Relaxed structures from a DFT study of gaseous IrCp(py); name: (cyclopentadienyl)(pyridine)iridium

They can include metastable forms and fragments. An ion may have rearranged or come apart. Learned potentials proposed many of the starting structures.

The neutral form of IrCp(py) (10 C, 10 H, 1 Ir and 1 N atoms, singlet), relaxed in ωB97X-D3(BJ):
22
pbc="F F F"
Ir -0.029 0.142 -0.119
C 0.707 2.176 -0.84
C 1.781 1.368 -0.346
C 1.89 0.192 -1.165
C 0.826 0.259 -2.128
C 0.112 1.489 -1.936
H 0.39 3.135 -0.433
H 2.432 1.621 0.489
H 2.646 -0.587 -1.086
H 0.618 -0.482 -2.898
H -0.74 1.829 -2.523
C -0.125 -1.965 1.96
C -0.113 -0.474 1.904
C -1.388 0.108 1.483
C -1.942 -0.592 0.369
C -1.079 -1.692 -0.046
N -0.623 -2.606 0.985
H 0.212 -2.503 2.856
H 0.452 0.062 2.673
H -1.847 0.994 1.926
H -2.858 -0.282 -0.138
H -1.321 -2.192 -0.988

The cation of IrCp(py) (10 C, 10 H, 1 Ir and 1 N atoms, charge +1, doublet), relaxed in ωB97X-D3(BJ):
22
pbc="F F F"
Ir 0.088 0.069 -0.036
C 0.352 0.867 -2.051
C 0.336 1.981 -1.145
C 1.423 1.816 -0.235
C 2.121 0.609 -0.592
C 1.487 0.046 -1.744
H -0.356 0.698 -2.862
H -0.391 2.793 -1.14
H 1.684 2.484 0.586
H 3.004 0.211 -0.091
H 1.785 -0.863 -2.266
C 0.217 -1.278 1.696
C -0.612 -0.154 2.004
C -1.726 0.053 1.145
C -1.889 -0.901 0.091
C -1.297 -2.22 0.261
N -0.276 -2.422 1.044
H 1.151 -1.423 2.243
H -0.352 0.551 2.796
H -2.383 0.919 1.248
H -2.675 -0.759 -0.653
H -1.691 -3.078 -0.298

The anion of IrCp(py) (10 C, 10 H, 1 Ir and 1 N atoms, charge -1, doublet), relaxed in ωB97X-D3(BJ):
22
pbc="F F F"
Ir -0.024 0.305 -0.19
C 2.189 0.856 -0.283
C 1.651 0.708 -1.604
C 0.646 1.713 -1.817
C 0.512 2.455 -0.596
C 1.437 1.898 0.352
H 2.989 0.266 0.163
H 1.985 -0.019 -2.345
H 0.106 1.893 -2.747
H -0.147 3.306 -0.424
H 1.579 2.245 1.376
C -0.831 -1.503 2.154
C -1.292 -0.325 1.442
C -1.839 -0.479 0.088
C -1.07 -1.549 -0.56
C -0.617 -2.674 0.238
N -0.523 -2.665 1.571
H -0.687 -1.45 3.243
H -1.684 0.484 2.073
H -2.811 -0.097 -0.254
H -1.275 -1.772 -1.615
H -0.294 -3.596 -0.267

The neutral form of Ir(py) (5 C, 5 H, 1 Ir and 1 N atoms, doublet), relaxed in ωB97X-D3(BJ):
12
pbc="F F F"
Ir -0.538 -2.919 1.295
C 0.885 -0.935 -0.221
C 1.145 0.3 -0.786
C 0.248 1.34 -0.594
C -0.887 1.097 0.167
C -1.087 -0.16 0.706
N -0.216 -1.171 0.519
H 1.553 -1.776 -0.343
H 2.046 0.432 -1.372
H 0.428 2.318 -1.027
H -1.621 1.872 0.349
H -1.955 -0.398 1.306

The cation of Ir(py) (5 C, 5 H, 1 Ir and 1 N atoms, charge +1, triplet), relaxed in ωB97X-D3(BJ):
12
pbc="F F F"
Ir -0.603 -2.967 1.235
C 0.877 -0.944 -0.239
C 1.16 0.296 -0.773
C 0.272 1.342 -0.559
C -0.875 1.11 0.189
C -1.1 -0.153 0.695
N -0.236 -1.163 0.484
H 1.539 -1.791 -0.381
H 2.067 0.432 -1.35
H 0.472 2.325 -0.969
H -1.593 1.896 0.384
H -1.981 -0.383 1.283

The anion of Ir(py) (5 C, 5 H, 1 Ir and 1 N atoms, charge -1, triplet), relaxed in ωB97X-D3(BJ):
12
pbc="F F F"
Ir 2.705 3.302 0.323
C -0.768 -1.534 -0.608
C 0.339 -0.818 -1.047
C 0.694 0.342 -0.374
C -0.077 0.732 0.712
C -1.164 -0.053 1.071
N -1.519 -1.172 0.432
H -1.069 -2.448 -1.117
H 0.909 -1.169 -1.901
H 1.548 0.954 -0.659
H 0.188 1.637 1.251
H -1.787 0.227 1.917
